Relaxed point defects in AgMg2InTe4 (I-42m)

Each is one defect in a periodic cell, named by the atoms that it adds and removes. Nearby atoms may have rearranged, and its site needn't be the most stable one. Unless it was free, the lattice is the bulk crystal's, which may come from another functional.

Ag in place of one Te atom (Ag7In6Mg12Te23, charge -1), loosely relaxed in r2SCAN+rVV10:
48
Lattice="3.2419 -9.7258 -6.3592 3.2419 9.7258 -6.3592 9.7258 -3.2419 6.3592" pbc="T T T"
Mg 6.43 -3.298 -9.484
Mg 9.485 0.285 -9.494
Te 8.091 -1.591 -7.978
Te 4.91 1.619 -7.95
Te 4.888 -4.963 -7.918
In 5.33 -7.609 -6.472
Ag 9.713 -3.233 -6.358
In 6.482 -0.029 -6.3
Ag 3.262 3.255 -6.338
Te 7.967 -4.971 -4.913
Te 14.741 -4.744 -4.805
Te 4.876 -1.712 -4.771
Te 11.356 -1.629 -4.739
Te 8.094 1.65 -4.715
Te 4.878 4.88 -4.731
Ag 6.167 -6.822 -3.845
Mg 9.673 -6.347 -3.252
Mg 6.604 -3.297 -3.219
Mg 13.01 -3.253 -3.176
Mg 3.351 -0.007 -3.215
Mg 9.718 -0.002 -3.158
Mg 3.55 -6.737 -3.126
Mg 6.385 3.188 -3.084
Te 11.307 -11.279 -1.707
Te 1.675 -1.661 -1.677
Te 8.167 -8.07 -1.576
Te 11.38 -4.879 -1.59
Te 4.904 -4.815 -1.556
Te 8.09 -1.606 -1.563
Te 11.37 1.636 -1.607
Te 8.096 4.892 -1.637
Te 4.726 1.641 -1.526
Ag 12.96 -6.592 -0.027
Ag 6.515 -6.475 0.025
In 9.76 -3.228 0.001
Ag 6.433 0.052 -0.017
In 9.792 3.346 -0.016
In 9.792 -9.694 0.055
In 3.282 -3.18 0.06
Te 8.095 1.734 1.536
Te 8.138 -4.846 1.645
Te 11.361 -1.607 1.624
Te 11.533 -8.25 1.727
Te 4.742 -1.42 1.696
Mg 9.799 -6.553 3.142
Mg 6.412 -3.172 3.121
Mg 9.721 0.139 3.118
Ag 9.829 -3.117 6.134

Ag in place of one Te atom (Ag7In6Mg12Te23, charge -3), loosely relaxed in r2SCAN+rVV10:
48
Lattice="3.2419 -9.7258 -6.3592 3.2419 9.7258 -6.3592 9.7258 -3.2419 6.3592" pbc="T T T"
Mg 9.221 -0.149 -9.821
Mg 6.312 2.686 -9.802
Mg 6.445 -3.168 -9.625
Te 4.803 -4.773 -8.135
Te 8.068 -1.72 -7.85
Te 4.728 1.541 -7.813
In 6.154 -6.799 -6.489
Ag 9.942 -3.172 -6.251
In 6.446 -0.063 -6.28
Ag 9.744 3.22 -6.307
Ag 3.248 3.39 -6.27
Ag 4.105 -8.832 -5.448
Te 8.129 -4.883 -5.04
Te 14.734 -4.622 -4.855
Te 4.946 4.996 -4.784
Te 4.799 -1.728 -4.704
Te 11.483 -1.521 -4.683
Te 8.124 1.586 -4.714
Ag 5.741 -7.217 -3.804
Mg 9.519 -6.514 -3.318
Mg 6.533 -3.466 -3.306
Mg 12.937 -3.342 -3.157
Mg 3.202 0.003 -3.172
Mg 6.519 3.341 -3.219
Mg 9.758 -0.032 -3.119
Te 7.747 -8.12 -1.884
Te 4.896 -5.24 -1.891
Te 4.949 1.62 -1.775
Te 11.256 -5.018 -1.646
Te 8.023 -1.7 -1.649
Te 11.332 1.706 -1.564
Te 8.206 4.903 -1.61
Te 11.759 -11.498 -1.345
Te 1.439 -1.175 -1.346
In 3.337 -3.183 -0.356
In 9.792 -9.61 -0.267
In 9.712 -3.286 -0.062
Ag 12.904 -6.619 0.027
Ag 6.332 -0.074 -0.026
In 9.746 3.313 0.181
Te 11.329 -1.621 1.523
Te 8.112 -4.863 1.629
Te 8.007 1.543 1.584
Te 4.832 -1.66 1.709
Te 11.334 -8.117 1.783
Mg 9.681 -0.031 3.176
Mg 6.656 -3.114 3.32
Mg 9.821 -6.322 3.36

Ag in place of one Te atom (Ag7In6Mg12Te23, charge +2, atomic moments summing to 0.6 μB), relaxed in r2SCAN+rVV10:
48
Lattice="3.2419 -9.7258 -6.3592 3.2419 9.7258 -6.3592 9.7258 -3.2419 6.3592" pbc="T T T"
Mg 6.175 -3.392 -9.644
Mg 10.017 -0.564 -8.999
Mg 5.984 3.591 -9.033
Te 7.823 -1.761 -8.028
Te 4.761 1.458 -7.975
Te 4.7 -4.93 -7.895
In 7.398 -5.601 -7.375
Ag 9.765 -3.168 -6.626
Ag 9.741 3.174 -6.359
In 6.43 -0.052 -6.313
In 13.061 -0.107 -6.166
In 6.313 6.544 -6.143
Te 14.492 -4.859 -4.816
Te 11.251 -1.688 -4.796
Te 8.17 1.531 -4.848
Te 8.15 -4.776 -4.744
Te 4.767 -1.593 -4.727
Te 4.789 4.756 -4.69
Mg 9.797 -6.551 -3.289
Mg 6.501 3.025 -3.257
Mg 12.824 -3.338 -3.222
Mg 6.408 -3.154 -3.215
Mg 9.719 -0.04 -3.156
Mg 3.175 0.07 -3.19
Mg 12.916 3.262 -3.204
Mg 9.68 6.419 -3.216
Ag 6.99 -5.975 -2.629
Te 11.252 -11.309 -1.683
Te 8.058 4.757 -1.703
Te 8.22 -8.24 -1.583
Te 11.274 -4.939 -1.611
Te 1.644 -1.661 -1.632
Te 8.073 -1.646 -1.623
Te 4.911 1.478 -1.61
Te 11.365 1.592 -1.639
Te 4.762 -4.749 -1.493
Ag 12.541 6.104 -0.493
In 9.696 3.188 -0.066
Ag 12.975 -6.397 -0.021
In 9.689 -3.267 -0.039
Ag 6.539 -0.051 0.006
Ag 12.974 -0.038 -0.049
Te 11.312 -1.635 1.538
Te 11.382 -8.042 1.597
Te 8.067 -4.879 1.566
Te 4.861 -1.597 1.603
Te 8.129 1.558 1.55
Mg 9.74 -0.044 3.13

Ag in place of one Te atom (Ag7In6Mg12Te23, charge -2, atomic moments summing to 0.5 μB), relaxed in r2SCAN+rVV10:
48
Lattice="3.2419 -9.7258 -6.3592 3.2419 9.7258 -6.3592 9.7258 -3.2419 6.3592" pbc="T T T"
Mg 6.444 -3.179 -9.651
Mg 9.289 -0.015 -9.741
Mg 6.449 2.764 -9.726
Te 4.789 -4.749 -8.152
Te 8.051 -1.692 -7.907
Te 4.751 1.535 -7.883
In 6.094 -6.893 -6.693
Ag 9.777 -3.244 -6.292
In 6.434 -0.059 -6.302
Ag 3.252 3.348 -6.305
Ag 4.224 -8.711 -5.57
Te 7.958 -5.015 -5.015
Te 14.672 -4.686 -4.865
Te 8.15 1.58 -4.771
Te 4.936 4.952 -4.785
Te 4.798 -1.729 -4.74
Te 11.382 -1.617 -4.713
Ag 5.873 -7.092 -3.881
Mg 9.542 -6.508 -3.296
Mg 6.492 -3.427 -3.278
Mg 6.56 3.313 -3.257
Mg 12.916 -3.357 -3.17
Mg 3.222 -0.023 -3.184
Mg 9.729 -0.048 -3.143
Te 7.866 -8.155 -1.79
Te 4.837 -5.123 -1.787
Te 5.004 1.585 -1.821
Te 11.248 -5.003 -1.629
Te 8.018 -1.702 -1.639
Te 11.33 1.67 -1.595
Te 8.164 4.9 -1.601
Te 11.663 -11.422 -1.323
Te 1.539 -1.287 -1.327
In 3.375 -3.187 -0.17
In 9.751 -9.63 -0.098
Ag 12.886 -6.629 0.035
Ag 6.533 -6.473 0.029
In 9.708 -3.275 -0.036
Ag 6.357 -0.062 -0.004
In 9.744 3.285 0.107
Te 11.331 -1.615 1.555
Te 8.023 1.586 1.567
Te 8.108 -4.852 1.666
Te 11.367 -8.141 1.808
Te 4.838 -1.586 1.752
Mg 9.662 -0.013 3.176
Mg 6.632 -3.109 3.347
Mg 9.831 -6.338 3.362

Ag in place of one Mg atom (Ag7In6Mg11Te24, charge -1), relaxed in r2SCAN+rVV10:
48
Lattice="3.2419 -9.7258 -6.3592 3.2419 9.7258 -6.3592 9.7258 -3.2419 6.3592" pbc="T T T"
Mg 6.489 -3.242 -9.539
Ag 6.479 3.237 -9.533
Te 4.869 -4.864 -7.963
Te 8.101 -1.614 -7.963
Te 4.851 1.63 -7.961
Ag 9.726 -3.233 -6.355
In 6.44 0.012 -6.374
In 6.465 -6.53 -6.344
Ag 3.255 3.223 -6.348
Te 4.842 -8.112 -4.761
Te 8.101 -4.86 -4.769
Te 14.593 -4.852 -4.755
Te 11.359 -1.619 -4.763
Te 8.111 1.612 -4.761
Te 4.872 4.876 -4.763
Te 4.859 -1.647 -4.749
Mg 6.455 -9.711 -3.212
Mg 9.699 -6.487 -3.186
Mg 6.468 -3.269 -3.151
Mg 12.982 -3.222 -3.159
Mg 3.241 -0.02 -3.18
Mg 9.732 -0.006 -3.188
Mg 6.49 3.242 -3.201
Te 11.336 -11.347 -1.598
Te 8.081 -8.107 -1.617
Te 4.877 -4.891 -1.604
Te 11.334 -4.863 -1.626
Te 1.623 -1.641 -1.607
Te 8.107 -1.62 -1.602
Te 4.877 1.618 -1.628
Te 11.357 1.612 -1.606
Te 8.104 4.862 -1.604
In 9.744 -9.675 0.013
Ag 6.491 -6.465 0.009
Ag 12.94 -6.484 -0.003
In 3.297 -3.263 -0.03
In 9.73 -3.246 0.003
Ag 0.025 0.002 -0.005
Ag 6.481 0 0.001
In 9.74 3.242 -0.001
Te 11.367 -8.101 1.602
Te 8.113 -4.862 1.621
Te 4.869 -1.611 1.613
Te 11.342 -1.617 1.62
Te 8.104 1.623 1.604
Mg 9.753 -6.512 3.153
Mg 6.484 -3.235 3.178
Mg 9.717 0 3.198

Ag in place of one In atom (Ag7In5Mg12Te24, charge -2), relaxed in r2SCAN+rVV10:
48
Lattice="3.2419 -9.7258 -6.3592 3.2419 9.7258 -6.3592 9.7258 -3.2419 6.3592" pbc="T T T"
Ag 6.464 0.008 -12.668
Mg 6.569 -3.222 -9.517
Mg 9.687 -0.08 -9.521
Mg 6.4 3.214 -9.502
Te 4.863 -4.847 -7.976
Te 8.084 -1.605 -7.979
Te 4.886 1.587 -7.972
In 6.478 -6.484 -6.361
Ag 9.66 -3.219 -6.417
Ag 3.301 3.183 -6.406
In 6.494 6.438 -6.356
Ag 3.273 -3.202 -6.319
Ag 6.494 -0.004 -6.345
In 12.92 -0.001 -6.34
Ag 9.712 3.203 -6.29
Te 4.87 -1.605 -4.753
Te 11.294 -1.637 -4.767
Te 8.104 1.598 -4.751
Te 4.872 4.82 -4.754
Te 4.862 -8.089 -4.732
Te 8.093 -4.851 -4.745
Te 14.579 -4.872 -4.715
Mg 9.715 -6.475 -3.18
Mg 6.395 -3.215 -3.208
Mg 12.991 -3.157 -3.158
Mg 3.263 -0.086 -3.201
Mg 9.7 0.064 -3.212
Mg 6.56 3.194 -3.215
Mg 12.972 3.227 -3.166
Mg 9.719 6.473 -3.184
Te 11.335 -11.342 -1.598
Te 8.085 -8.11 -1.629
Te 4.872 -4.907 -1.599
Te 11.36 -4.857 -1.624
Te 1.598 -1.628 -1.561
Te 8.117 -1.639 -1.633
Te 4.846 1.626 -1.628
Te 11.369 1.602 -1.577
Te 8.102 4.87 -1.586
In 9.752 -3.224 -0.006
Ag 6.5 0.007 -0.046
In 9.751 3.255 -0.01
Te 11.34 -8.092 1.575
Te 8.13 -4.857 1.605
Te 4.892 -1.619 1.572
Te 11.368 -1.615 1.626
Te 8.104 1.624 1.597
Mg 9.732 0.002 3.184

Ag in place of one In atom (Ag7In5Mg12Te24, charge -1, atomic moments summing to 0.7 μB), relaxed in r2SCAN+rVV10:
48
Lattice="3.2419 -9.7258 -6.3592 3.2419 9.7258 -6.3592 9.7258 -3.2419 6.3592" pbc="T T T"
Ag 6.465 0.011 -12.683
Mg 6.529 -3.242 -9.531
Mg 9.715 -0.037 -9.548
Mg 6.453 3.223 -9.523
Te 4.855 -4.849 -7.968
Te 8.056 -1.56 -7.999
Te 4.909 1.555 -7.985
In 6.485 -6.481 -6.37
Ag 9.648 -3.197 -6.42
In 12.933 0.003 -6.351
Ag 3.312 3.175 -6.395
In 6.497 6.452 -6.36
Ag 3.257 -3.217 -6.316
Ag 6.493 -0.003 -6.314
Ag 9.719 3.214 -6.304
Te 4.868 -8.093 -4.754
Te 8.093 -4.839 -4.756
Te 4.85 -1.604 -4.763
Te 11.295 -1.625 -4.767
Te 8.118 1.609 -4.756
Te 14.585 -4.867 -4.731
Te 4.883 4.823 -4.75
Mg 9.712 -6.477 -3.188
Mg 6.404 -3.207 -3.207
Mg 12.96 -3.207 -3.174
Mg 3.259 -0.081 -3.181
Mg 9.693 0.052 -3.189
Mg 6.553 3.189 -3.196
Mg 12.978 3.233 -3.163
Te 11.339 -11.341 -1.599
Te 8.089 -8.1 -1.622
Te 4.879 -4.894 -1.599
Te 11.348 -4.874 -1.612
Te 1.598 -1.628 -1.558
Te 8.112 -1.643 -1.621
Te 4.85 1.621 -1.622
Te 11.378 1.594 -1.571
Te 8.093 4.886 -1.581
In 9.743 -3.235 0.004
Ag 6.492 -0.001 -0.044
In 9.736 3.246 0.012
Te 11.338 -8.106 1.596
Te 8.124 -4.866 1.612
Te 4.89 -1.625 1.582
Te 11.377 -1.624 1.619
Te 8.095 1.611 1.598
Mg 6.489 -3.246 3.177
Mg 9.735 -0.002 3.182

Mg in place of one Te atom (Ag6In6Mg13Te23, charge +2), relaxed in r2SCAN+rVV10:
48
Lattice="3.2419 -9.7258 -6.3592 3.2419 9.7258 -6.3592 9.7258 -3.2419 6.3592" pbc="T T T"
Mg 6.488 -3.188 -9.644
Mg 10.015 -0.364 -9.152
Mg 6.101 3.541 -8.946
Te 5.005 -4.946 -8.067
Te 8.028 -1.684 -7.904
Te 4.802 1.458 -7.9
Ag 3.394 -3.344 -6.492
Ag 9.659 -3.369 -6.36
Mg 3.509 -6.566 -6.288
In 12.783 0.011 -6.281
Ag 3.28 3.225 -6.349
In 6.491 -0.043 -6.226
Ag 9.675 3.227 -6.237
In 6.54 6.521 -6.236
In 6.273 -6.95 -6.007
Te 8.024 -5.01 -4.816
Te 14.628 -4.77 -4.81
Te 4.841 -1.718 -4.74
Te 11.246 -1.686 -4.744
Te 8.066 1.636 -4.664
Te 4.884 4.856 -4.747
Mg 9.743 -6.456 -3.24
Mg 6.552 -3.3 -3.235
Mg 12.905 -3.307 -3.211
Mg 3.345 0.026 -3.183
Mg 9.717 0.014 -3.135
Mg 6.451 3.266 -3.065
Te 11.362 -11.105 -1.655
Te 8.071 -8.019 -1.577
Te 11.389 -4.958 -1.599
Te 8.138 -1.684 -1.626
Te 1.735 -1.571 -1.555
Te 11.431 1.616 -1.624
Te 8.167 4.933 -1.637
Te 4.922 -4.82 -1.52
Te 4.832 1.636 -1.534
Ag 6.58 0.033 -0.128
In 9.792 3.287 -0.07
In 9.806 -3.259 -0.046
Te 8.106 1.698 1.485
Te 11.422 -8.157 1.586
Te 8.196 -4.896 1.579
Te 11.395 -1.658 1.594
Te 4.998 -1.541 1.601
Mg 9.821 0.153 2.931
Mg 6.572 -3.29 3.109
Mg 9.773 -6.382 3.27
Ag 9.529 -3.322 6.037

Mg in place of one Te atom (Ag6In6Mg13Te23, charge +4), loosely relaxed in r2SCAN+rVV10:
48
Lattice="3.2419 -9.7258 -6.3592 3.2419 9.7258 -6.3592 9.7258 -3.2419 6.3592" pbc="T T T"
Mg 6.516 -3.218 -9.802
Mg 9.921 -0.421 -9.021
Mg 5.647 3.864 -8.52
Te 5.014 1.295 -8.177
Te 4.971 -4.919 -7.95
Te 7.981 -1.897 -7.878
In 7.275 -6.05 -6.745
Ag 3.497 3.09 -6.673
Ag 9.601 -3.585 -6.356
Ag 3.307 -3.254 -6.279
In 6.501 -0.112 -6.277
Ag 9.709 3.329 -6.268
In 12.666 0.007 -6.18
Te 4.882 4.777 -4.876
Te 14.496 -4.894 -4.802
Te 11.182 -1.82 -4.776
Te 8.208 1.519 -4.83
Te 4.827 -1.638 -4.666
Te 8.108 -4.946 -4.446
Mg 6.654 3.227 -3.358
Mg 12.821 -3.388 -3.19
Mg 9.745 -0.061 -3.163
Mg 3.254 0.1 -3.2
Mg 9.837 -6.686 -3.124
Mg 6.4 -3.197 -3.072
Te 5.108 1.573 -1.701
Te 11.475 1.568 -1.69
Te 8.154 -1.678 -1.595
Te 8.151 4.827 -1.648
Te 11.364 -11.113 -1.527
Te 8.015 -8.057 -1.534
Te 11.351 -5.025 -1.534
Te 4.822 -4.826 -1.496
Te 1.745 -1.501 -1.51
Ag 12.585 6.191 -0.36
In 9.778 3.138 -0.103
Mg 12.876 -9.421 0.015
In 9.791 -3.271 -0.01
Ag 6.633 -0.038 -0.013
In 3.333 -3.133 0.166
Te 11.525 -1.599 1.421
Te 8.105 -4.776 1.625
Te 8.193 1.573 1.569
Te 11.242 -8.093 1.729
Te 4.93 -1.447 1.68
Mg 9.88 -0.065 2.943
Mg 6.472 -3.214 3.169
Mg 9.664 -6.203 3.338

Mg in place of one Te atom (Ag6In6Mg13Te23, charge -2), loosely relaxed in r2SCAN+rVV10:
48
Lattice="3.2419 -9.7258 -6.3592 3.2419 9.7258 -6.3592 9.7258 -3.2419 6.3592" pbc="T T T"
Ag 6.616 0.296 -12.066
Mg 6.495 -3.349 -9.383
Mg 6.81 2.93 -9.232
Te 8.144 -1.507 -8.138
Te 4.928 -5.164 -7.925
Te 4.859 1.503 -7.859
Ag 3.271 -3.494 -6.364
Ag 9.919 -2.943 -6.438
In 6.52 -0.148 -6.309
Ag 3.29 3.25 -6.331
Ag 9.814 3.198 -6.239
Mg 3.552 -6.789 -6.051
In 6.738 -7.118 -5.891
Te 8.208 -4.656 -5.031
Te 11.585 -1.487 -4.782
Te 14.606 -4.963 -4.657
Te 4.855 -1.779 -4.748
Te 8.207 1.494 -4.74
Te 4.901 4.871 -4.721
Mg 5.547 -9.317 -3.968
Mg 9.422 -6.421 -3.293
Mg 6.625 3.231 -3.25
Mg 6.582 -3.379 -3.202
Mg 12.9 -3.301 -3.177
Mg 9.823 -0.161 -3.168
Mg 3.321 -0.053 -3.156
Te 7.158 -7.756 -2.311
Te 5.075 1.546 -1.788
Te 11.319 -5.096 -1.622
Te 11.378 1.611 -1.591
Te 8.18 4.912 -1.634
Te 11.445 -11.36 -1.525
Te 8.137 -1.71 -1.542
Te 4.907 -4.792 -1.42
Te 1.55 -1.385 -1.386
In 9.51 -9.051 -0.366
In 9.802 -3.373 -0.02
Ag 6.419 -0.111 0.032
In 9.714 3.222 0.022
In 3.252 -3.112 0.056
Te 11.406 -1.699 1.566
Te 8.012 1.62 1.616
Te 8.212 -4.944 1.691
Te 4.684 -1.441 1.778
Te 11.658 -8.281 1.941
Mg 9.697 -0.073 3.08
Mg 6.533 -3.153 3.15
Mg 9.929 -6.479 3.339

Mg in place of one Te atom (Ag6In6Mg13Te23, charge +3, atomic moments summing to 0.5 μB), relaxed in r2SCAN+rVV10:
48
Lattice="3.2419 -9.7258 -6.3592 3.2419 9.7258 -6.3592 9.7258 -3.2419 6.3592" pbc="T T T"
Mg 6.567 -3.165 -9.705
Mg 10.044 -0.423 -9.066
Mg 5.969 3.628 -8.774
Te 4.892 -4.851 -8.134
Te 8.012 -1.713 -7.874
Te 4.812 1.397 -7.918
In 6.503 -6.588 -6.388
Ag 3.31 -3.288 -6.435
Ag 9.684 -3.346 -6.354
Ag 3.321 3.212 -6.418
Mg 3.479 -6.468 -6.322
In 6.486 -0.052 -6.207
In 12.775 0.013 -6.236
Ag 9.687 3.231 -6.214
In 6.584 6.533 -6.209
Te 8.047 -4.952 -4.754
Te 14.603 -4.814 -4.797
Te 4.902 4.833 -4.78
Te 4.825 -1.721 -4.729
Te 11.245 -1.699 -4.714
Te 8.091 1.61 -4.674
Mg 9.738 -6.532 -3.223
Mg 6.494 -3.272 -3.182
Mg 12.892 -3.34 -3.207
Mg 3.282 0.006 -3.219
Mg 9.721 0.004 -3.117
Mg 6.513 3.285 -3.122
Te 11.372 -11.121 -1.596
Te 11.343 -4.969 -1.614
Te 8.126 -1.681 -1.62
Te 4.898 1.582 -1.623
Te 11.449 1.608 -1.642
Te 8.167 4.92 -1.611
Te 8.063 -8.034 -1.542
Te 4.921 -4.837 -1.491
Te 1.755 -1.578 -1.525
Ag 12.699 6.294 -0.365
Ag 6.577 0.005 -0.094
In 9.8 3.249 -0.078
In 9.785 -3.267 -0.044
Te 11.415 -1.647 1.541
Te 8.107 1.675 1.483
Te 11.428 -8.179 1.63
Te 8.203 -4.897 1.596
Te 5.013 -1.535 1.645
Mg 9.768 0.05 2.894
Mg 6.577 -3.309 3.127
Mg 9.783 -6.357 3.286

Mg in place of one Te atom (Ag6In6Mg13Te23, charge +1, atomic moments summing to 0.6 μB), relaxed in r2SCAN+rVV10:
48
Lattice="3.2419 -9.7258 -6.3592 3.2419 9.7258 -6.3592 9.7258 -3.2419 6.3592" pbc="T T T"
Mg 6.465 -3.23 -9.597
Mg 9.798 -0.186 -9.442
Mg 6.225 3.53 -8.917
Te 4.997 -5.017 -8.035
Te 8.052 -1.647 -7.969
Te 4.852 1.451 -7.926
Ag 3.415 -3.379 -6.439
Ag 9.682 -3.329 -6.428
Ag 3.332 3.234 -6.391
Mg 3.432 -6.588 -6.274
In 12.582 0.198 -6.315
In 6.53 -0.044 -6.238
Ag 9.716 3.204 -6.184
In 6.242 -7.034 -5.885
Te 7.999 -4.955 -4.923
Te 14.647 -4.781 -4.795
Te 11.208 -1.755 -4.707
Te 4.883 -1.71 -4.736
Te 4.896 4.862 -4.739
Te 8.089 1.615 -4.629
Mg 9.682 -6.41 -3.311
Mg 6.585 -3.31 -3.227
Mg 12.888 -3.326 -3.198
Mg 3.361 0.017 -3.178
Mg 9.728 -0.059 -3.11
Mg 6.444 3.251 -3.05
Te 7.816 -7.894 -1.858
Te 11.316 -11.079 -1.66
Te 8.194 4.911 -1.65
Te 11.392 -5.029 -1.598
Te 8.128 -1.702 -1.561
Te 11.436 1.61 -1.635
Te 1.727 -1.531 -1.513
Te 4.818 1.634 -1.501
Te 4.985 -4.79 -1.446
Ag 6.566 0.043 -0.081
In 9.809 3.278 -0.061
In 9.837 -3.304 -0.043
In 3.315 -3.181 0.124
Te 8.131 1.699 1.514
Te 8.252 -4.93 1.616
Te 11.443 -1.665 1.554
Te 5.007 -1.562 1.638
Te 11.527 -8.164 1.691
Mg 9.814 0.072 2.947
Mg 6.628 -3.29 3.139
Mg 9.862 -6.426 3.286
Ag 9.505 -3.253 6.048

Mg in place of one Te atom (Ag6In6Mg13Te23, charge -1, atomic moments summing to 0.6 μB), loosely relaxed in r2SCAN+rVV10:
48
Lattice="3.2419 -9.7258 -6.3592 3.2419 9.7258 -6.3592 9.7258 -3.2419 6.3592" pbc="T T T"
Ag 6.657 0.73 -11.49
Mg 6.432 2.754 -9.496
Mg 6.508 -3.266 -9.445
Te 8.133 -1.455 -8.112
Te 5.038 -5.161 -7.937
Te 4.7 1.517 -7.753
Ag 9.753 -3.066 -6.472
Ag 3.358 -3.519 -6.372
In 6.489 -0.086 -6.291
Mg 3.441 -6.544 -6.17
In 6.786 -7.311 -5.842
Te 8.154 -4.821 -4.981
Te 8.212 1.573 -4.798
Te 14.666 -4.852 -4.707
Te 4.871 -1.773 -4.738
Te 11.382 -1.678 -4.689
Te 4.907 4.896 -4.736
Mg 5.996 -9.333 -3.747
Mg 9.637 -6.407 -3.29
Mg 6.629 3.273 -3.256
Mg 6.547 -3.433 -3.218
Mg 9.74 -0.076 -3.15
Mg 12.928 -3.356 -3.106
Mg 3.309 -0.063 -3.149
Te 7.787 -8.033 -2.013
Te 5.069 1.567 -1.801
Te 4.77 -5.001 -1.698
Te 8.1 -1.727 -1.594
Te 11.379 1.654 -1.636
Te 8.178 4.961 -1.648
Te 11.478 -11.328 -1.508
Te 11.373 -5.077 -1.546
Te 1.56 -1.373 -1.364
In 9.484 -9.538 -0.117
Ag 6.526 -6.463 -0.071
In 3.252 -3.237 -0.097
In 9.782 -3.33 -0.039
Ag 6.471 -0.061 0.001
In 9.769 3.305 -0.024
Ag 12.903 0.104 0.111
Te 8.108 1.657 1.547
Te 8.115 -4.887 1.606
Te 11.372 -1.698 1.593
Te 4.746 -1.558 1.612
Te 11.408 -8.161 1.792
Mg 6.533 -3.122 3.126
Mg 9.735 -0.004 3.064
Mg 9.827 -6.32 3.313

Mg in place of one Ag atom (Ag5In6Mg13Te24, charge +1), relaxed in r2SCAN+rVV10:
48
Lattice="3.2419 -9.7258 -6.3592 3.2419 9.7258 -6.3592 9.7258 -3.2419 6.3592" pbc="T T T"
Mg 6.505 -3.245 -9.523
Mg 9.729 -0.022 -9.514
Mg 6.458 3.251 -9.519
Te 4.846 -4.845 -7.969
Te 8.1 -1.622 -7.951
Te 4.86 1.619 -7.958
In 6.513 -6.457 -6.409
Ag 3.24 -3.224 -6.358
Ag 3.244 3.233 -6.355
Ag 9.708 -3.25 -6.347
In 6.482 0.004 -6.343
In 12.935 0.023 -6.317
In 6.51 6.457 -6.316
Te 4.862 -8.102 -4.769
Te 8.095 -4.867 -4.751
Te 14.592 -4.856 -4.769
Te 4.854 -1.627 -4.754
Te 11.332 -1.638 -4.754
Te 8.114 1.63 -4.758
Te 4.849 4.853 -4.752
Mg 9.727 -6.482 -3.185
Mg 6.481 -3.234 -3.181
Mg 12.954 -3.226 -3.158
Mg 3.249 0.014 -3.205
Mg 9.714 -0.004 -3.184
Mg 6.486 3.233 -3.186
Mg 12.939 3.23 -3.204
Mg 9.71 6.458 -3.204
Te 11.344 -11.344 -1.602
Te 8.105 -8.104 -1.607
Te 4.859 -4.86 -1.608
Te 11.348 -4.871 -1.611
Te 1.617 -1.624 -1.597
Te 8.098 -1.619 -1.606
Te 4.873 1.604 -1.61
Te 11.36 1.603 -1.611
Te 8.086 4.876 -1.605
Ag 6.479 -6.485 -0.006
In 9.726 -3.24 -0.015
Ag 6.503 0.004 0.002
In 9.708 3.219 -0.05
Te 11.359 -8.091 1.601
Te 8.101 -4.864 1.588
Te 4.874 -1.599 1.605
Te 11.348 -1.62 1.597
Te 8.111 1.628 1.601
Mg 9.749 0.014 3.152
Mg 9.724 -3.237 6.353

In in place of one Te atom (Ag6In7Mg12Te23, charge +3), relaxed in r2SCAN+rVV10:
48
Lattice="3.2419 -9.7258 -6.3592 3.2419 9.7258 -6.3592 9.7258 -3.2419 6.3592" pbc="T T T"
Mg 6.435 -3.227 -9.709
Mg 10.017 -0.277 -8.931
Mg 6.073 3.656 -8.84
Te 4.834 -4.741 -7.975
Te 4.928 1.373 -8.048
Te 7.992 -1.742 -7.933
In 6.953 -5.976 -6.752
Ag 3.448 3.184 -6.567
Ag 9.691 -3.336 -6.379
Ag 3.302 -3.103 -6.318
In 6.517 -0.059 -6.24
In 6.535 6.594 -6.154
In 12.98 0.07 -6.144
Ag 9.795 3.346 -6.098
In 3.818 -8.996 -5.676
Te 14.631 -4.765 -4.936
Te 11.306 -1.676 -4.785
Te 4.866 4.832 -4.797
Te 8.179 1.569 -4.732
Te 8.134 -4.836 -4.587
Te 4.844 -1.585 -4.632
Mg 6.561 3.235 -3.261
Mg 12.878 -3.342 -3.248
Mg 3.237 0.122 -3.176
Mg 9.791 -6.548 -3.133
Mg 6.445 -3.189 -3.085
Mg 9.756 -0.062 -3.136
Te 11.451 1.593 -1.672
Te 8.122 4.89 -1.657
Te 11.331 -4.882 -1.553
Te 4.968 1.641 -1.587
Te 11.384 -11.178 -1.541
Te 8.123 -1.629 -1.539
Te 1.692 -1.514 -1.496
Ag 11.86 5.487 -1.477
Te 8.154 -7.978 -1.397
Te 4.944 -4.772 -1.365
In 9.759 3.193 -0.127
Ag 6.648 0.089 0.026
In 9.784 -3.197 0.063
Te 11.475 -1.521 1.523
Te 8.218 1.677 1.629
Te 11.547 -8.09 1.659
Te 4.861 -1.34 1.657
Te 8.18 -4.732 1.821
Mg 9.849 0.008 3.117
Mg 9.873 -6.483 3.185
Mg 6.411 -3.046 3.193

In in place of one Te atom (Ag6In7Mg12Te23, charge -3), relaxed in r2SCAN+rVV10:
48
Lattice="3.2419 -9.7258 -6.3592 3.2419 9.7258 -6.3592 9.7258 -3.2419 6.3592" pbc="T T T"
Mg 6.245 3.211 -9.665
Mg 6.496 -3.171 -9.528
Te 4.932 -4.836 -8.029
Te 8.186 -1.698 -7.876
Te 4.753 1.645 -7.8
Ag 3.334 -3.243 -6.426
In 6.555 0.011 -6.388
Ag 9.855 -3.242 -6.227
Ag 3.195 3.347 -6.217
In 6.132 -6.807 -6.079
Te 8.121 -4.911 -4.87
Te 14.632 -4.767 -4.785
Te 4.922 -1.623 -4.77
Te 4.917 4.972 -4.758
Te 11.452 -1.545 -4.716
Te 8.147 1.651 -4.73
In 4.571 -8.367 -4.423
Mg 6.488 -9.916 -3.374
Mg 6.527 -3.375 -3.263
Mg 9.589 -6.494 -3.2
Mg 9.769 0.008 -3.165
Mg 3.34 0.052 -3.206
Mg 6.486 3.296 -3.182
Mg 12.995 -3.224 -3.136
Mg 12.921 3.36 -3.1
Te 4.822 -5.027 -1.783
Te 7.961 -8.195 -1.728
Te 8.104 -1.662 -1.667
Te 4.858 1.723 -1.663
Te 11.433 -11.305 -1.576
Te 11.324 -4.906 -1.643
Te 1.697 -1.555 -1.645
Te 8.159 4.907 -1.615
Te 11.323 1.679 -1.545
Ag 6.442 0.038 -0.169
Ag 6.455 -6.522 -0.103
In 3.415 -3.25 -0.109
Ag 0.072 -0.007 -0.066
In 9.778 -9.544 -0.045
In 9.738 -3.252 -0.025
In 9.655 3.264 0.142
Te 8.068 -4.894 1.529
Te 11.306 -7.858 1.646
Te 5.077 -1.685 1.562
Te 11.303 -1.622 1.631
Te 7.984 1.553 1.625
Mg 6.616 -3.227 3.22
Mg 9.735 0.087 3.206
